Relaxed surfaces of TiFePd6 (P4/mmm)

Miller indices refer to the conventional cell with roughly a = 3.9 Å, c = 7.8 Å. A slab's termination, or an adsorbate's site, needn't be the most stable one. Unless it was free, the lattice is the bulk crystal's, which may come from another functional.

A (112) slab (4 Fe, 24 Pd and 4 Ti atoms, net moment 15.7 μB), relaxed in RPBE:
32
Lattice="5.5772 0 0 0 9.6625 0 0 0 21.5369" pbc="T T F"
Pd 1.412 0.794 7.339
Pd 4.165 0.794 7.339
Pd 1.385 5.648 7.317
Pd 4.192 5.648 7.317
Pd 0 8.029 7.295
Pd 2.789 3.197 7.374
Fe 0 3.224 7.558
Ti 2.789 8.082 7.591
Ti 0 6.433 9.444
Fe 2.789 1.601 9.484
Pd 0 1.611 9.643
Pd 2.789 6.442 9.614
Pd 1.387 8.854 9.628
Pd 4.191 8.854 9.628
Pd 1.397 4.046 9.654
Pd 4.18 4.046 9.654
Pd 2.789 0.004 11.894
Pd 1.402 2.423 11.908
Pd 4.175 2.423 11.908
Pd 0 4.835 11.923
Pd 1.391 7.231 11.883
Pd 4.186 7.231 11.883
Fe 0 0.013 12.053
Ti 2.789 4.844 12.093
Ti 0 3.195 13.945
Fe 2.789 8.053 13.978
Pd 1.376 0.82 14.198
Pd 4.201 0.82 14.198
Pd 2.789 3.249 14.242
Pd 1.404 5.629 14.22
Pd 4.173 5.629 14.22
Pd 0 8.08 14.163

A (112) slab with O added as an adsorbate (8 Fe, 1 O, 48 Pd and 8 Ti atoms, net moment 31.9 μB), relaxed in RPBE with the first 32 atoms held:
65
Lattice="-11.1544 0 0 -5.5772 -9.6625 0 0 0 21.5369" pbc="T T F"
Pd -11.154 -1.634 6.045
Pd -5.577 -1.634 6.045
Pd -15.319 -8.868 6.089
Pd -12.567 -8.868 6.089
Pd -9.742 -8.868 6.089
Pd -6.989 -8.868 6.089
Pd -13.943 -6.465 6.124
Pd -8.366 -6.465 6.124
Pd -12.539 -4.014 6.067
Pd -9.77 -4.014 6.067
Pd -6.962 -4.014 6.067
Pd -4.192 -4.014 6.067
Fe -11.154 -6.439 6.308
Fe -5.577 -6.439 6.308
Ti -8.366 -1.58 6.341
Ti -2.789 -1.58 6.341
Fe -13.943 -8.061 8.234
Fe -8.366 -8.061 8.234
Ti -11.154 -3.23 8.194
Ti -5.577 -3.23 8.194
Pd -11.154 -8.051 8.393
Pd -5.577 -8.051 8.393
Pd -12.552 -5.616 8.404
Pd -9.757 -5.616 8.404
Pd -6.974 -5.616 8.404
Pd -4.18 -5.616 8.404
Pd -8.366 -3.22 8.364
Pd -2.789 -3.22 8.364
Pd -9.768 -0.808 8.378
Pd -6.964 -0.808 8.378
Pd -4.191 -0.808 8.378
Pd -1.387 -0.808 8.378
Pd -13.955 -9.657 10.618
Pd -9.714 -7.268 10.603
Pd -12.561 -2.468 10.644
Pd -9.783 -2.433 10.611
Pd -6.98 -2.432 10.633
Pd -4.201 -2.436 10.617
Pd -2.78 -0.016 10.65
Pd -6.961 -7.255 10.666
Pd -15.305 -7.225 10.665
Pd -12.54 -7.243 10.666
Pd -11.155 -4.85 10.672
Pd -5.594 -4.829 10.66
Fe -5.587 -9.656 10.781
Fe -11.163 -9.64 10.783
Ti -8.394 -4.837 10.817
Ti -2.796 -4.826 10.815
Ti -5.562 -6.464 12.691
Fe -8.384 -1.607 12.717
Fe -2.792 -1.619 12.724
Pd -15.383 -8.882 12.923
Pd -12.574 -8.917 12.909
Pd -9.791 -8.862 12.925
Ti -11.171 -6.449 12.909
Pd -9.739 -3.994 12.93
Pd -4.225 -4.024 12.94
Pd -11.167 -1.575 12.897
Pd -5.581 -1.595 12.905
Pd -6.973 -8.845 12.952
Pd -14.069 -6.441 13.011
Pd -8.381 -6.421 12.967
Pd -12.625 -3.96 12.982
Pd -6.998 -4.039 12.957
O -12.143 -5.919 14.241

A (112) slab with O added as an adsorbate (8 Fe, 1 O, 48 Pd and 8 Ti atoms, net moment 31.9 μB), relaxed in RPBE with the first 32 atoms held:
65
Lattice="-11.1544 0 0 -5.5772 -9.6625 0 0 0 21.5369" pbc="T T F"
Pd -11.154 -1.634 6.045
Pd -5.577 -1.634 6.045
Pd -15.319 -8.868 6.089
Pd -12.567 -8.868 6.089
Pd -9.742 -8.868 6.089
Pd -6.989 -8.868 6.089
Pd -13.943 -6.465 6.124
Pd -8.366 -6.465 6.124
Pd -12.539 -4.014 6.067
Pd -9.77 -4.014 6.067
Pd -6.962 -4.014 6.067
Pd -4.192 -4.014 6.067
Fe -11.154 -6.439 6.308
Fe -5.577 -6.439 6.308
Ti -8.366 -1.58 6.341
Ti -2.789 -1.58 6.341
Fe -13.943 -8.061 8.234
Fe -8.366 -8.061 8.234
Ti -11.154 -3.23 8.194
Ti -5.577 -3.23 8.194
Pd -11.154 -8.051 8.393
Pd -5.577 -8.051 8.393
Pd -12.552 -5.616 8.404
Pd -9.757 -5.616 8.404
Pd -6.974 -5.616 8.404
Pd -4.18 -5.616 8.404
Pd -8.366 -3.22 8.364
Pd -2.789 -3.22 8.364
Pd -9.768 -0.808 8.378
Pd -6.964 -0.808 8.378
Pd -4.191 -0.808 8.378
Pd -1.387 -0.808 8.378
Pd -15.311 -7.247 10.634
Pd -6.997 -7.247 10.634
Pd -6.97 -2.454 10.629
Pd -4.184 -2.454 10.629
Pd -12.539 -2.431 10.622
Pd -9.769 -2.431 10.622
Pd -8.36 -0.007 10.643
Pd -2.794 -0.007 10.643
Pd -12.556 -7.248 10.652
Pd -9.753 -7.248 10.652
Pd -11.154 -4.831 10.66
Pd -5.577 -4.847 10.674
Fe -11.154 -9.644 10.776
Fe -5.577 -9.626 10.793
Ti -8.351 -4.817 10.817
Ti -2.803 -4.817 10.817
Ti -11.154 -6.47 12.679
Fe -8.357 -1.626 12.72
Fe -2.798 -1.626 12.72
Pd -15.343 -8.859 12.938
Pd -6.966 -8.859 12.938
Pd -12.529 -8.837 12.945
Pd -9.78 -8.837 12.945
Ti -5.577 -6.504 12.87
Pd -12.539 -4.024 12.943
Pd -9.769 -4.024 12.943
Pd -11.154 -1.577 12.904
Pd -5.577 -1.534 12.884
Pd -13.883 -6.409 12.956
Pd -8.425 -6.409 12.956
Pd -7.019 -3.933 12.989
Pd -4.135 -3.933 12.989
O -5.577 -5.424 14.218

A (112) slab (8 Fe, 48 Pd and 8 Ti atoms, net moment 31.2 μB), relaxed in RPBE with the first 32 atoms held:
64
Lattice="-11.1544 0 0 -5.5772 -9.6625 0 0 0 21.5369" pbc="T T F"
Pd -11.154 -1.634 6.045
Pd -5.577 -1.634 6.045
Pd -15.319 -8.868 6.089
Pd -12.567 -8.868 6.089
Pd -9.742 -8.868 6.089
Pd -6.989 -8.868 6.089
Pd -13.943 -6.465 6.124
Pd -8.366 -6.465 6.124
Pd -12.539 -4.014 6.067
Pd -9.77 -4.014 6.067
Pd -6.962 -4.014 6.067
Pd -4.192 -4.014 6.067
Fe -11.154 -6.439 6.308
Fe -5.577 -6.439 6.308
Ti -8.366 -1.58 6.341
Ti -2.789 -1.58 6.341
Fe -13.943 -8.061 8.234
Fe -8.366 -8.061 8.234
Ti -11.154 -3.23 8.194
Ti -5.577 -3.23 8.194
Pd -11.154 -8.051 8.393
Pd -5.577 -8.051 8.393
Pd -12.552 -5.616 8.404
Pd -9.757 -5.616 8.404
Pd -6.974 -5.616 8.404
Pd -4.18 -5.616 8.404
Pd -8.366 -3.22 8.364
Pd -2.789 -3.22 8.364
Pd -9.768 -0.808 8.378
Pd -6.964 -0.808 8.378
Pd -4.191 -0.808 8.378
Pd -1.387 -0.808 8.378
Pd -13.94 -9.661 10.642
Pd -8.365 -9.659 10.64
Pd -12.542 -2.431 10.628
Pd -9.761 -2.434 10.629
Pd -6.964 -2.434 10.627
Pd -4.184 -2.434 10.629
Pd -15.328 -7.244 10.655
Pd -12.557 -7.243 10.654
Pd -9.751 -7.241 10.657
Pd -6.98 -7.242 10.654
Pd -11.154 -4.828 10.669
Pd -5.575 -4.83 10.67
Fe -11.151 -9.651 10.798
Fe -5.573 -9.652 10.798
Ti -8.363 -4.819 10.834
Ti -2.787 -4.818 10.833
Ti -11.153 -6.47 12.69
Ti -5.577 -6.471 12.69
Fe -8.363 -1.611 12.725
Fe -2.786 -1.61 12.724
Pd -15.35 -8.843 12.947
Pd -12.526 -8.842 12.945
Pd -9.772 -8.846 12.946
Pd -6.949 -8.845 12.943
Pd -11.149 -1.584 12.909
Pd -5.575 -1.583 12.908
Pd -13.938 -6.413 12.984
Pd -8.359 -6.415 12.986
Pd -12.556 -4.032 12.963
Pd -9.747 -4.036 12.964
Pd -6.98 -4.032 12.964
Pd -4.169 -4.033 12.963
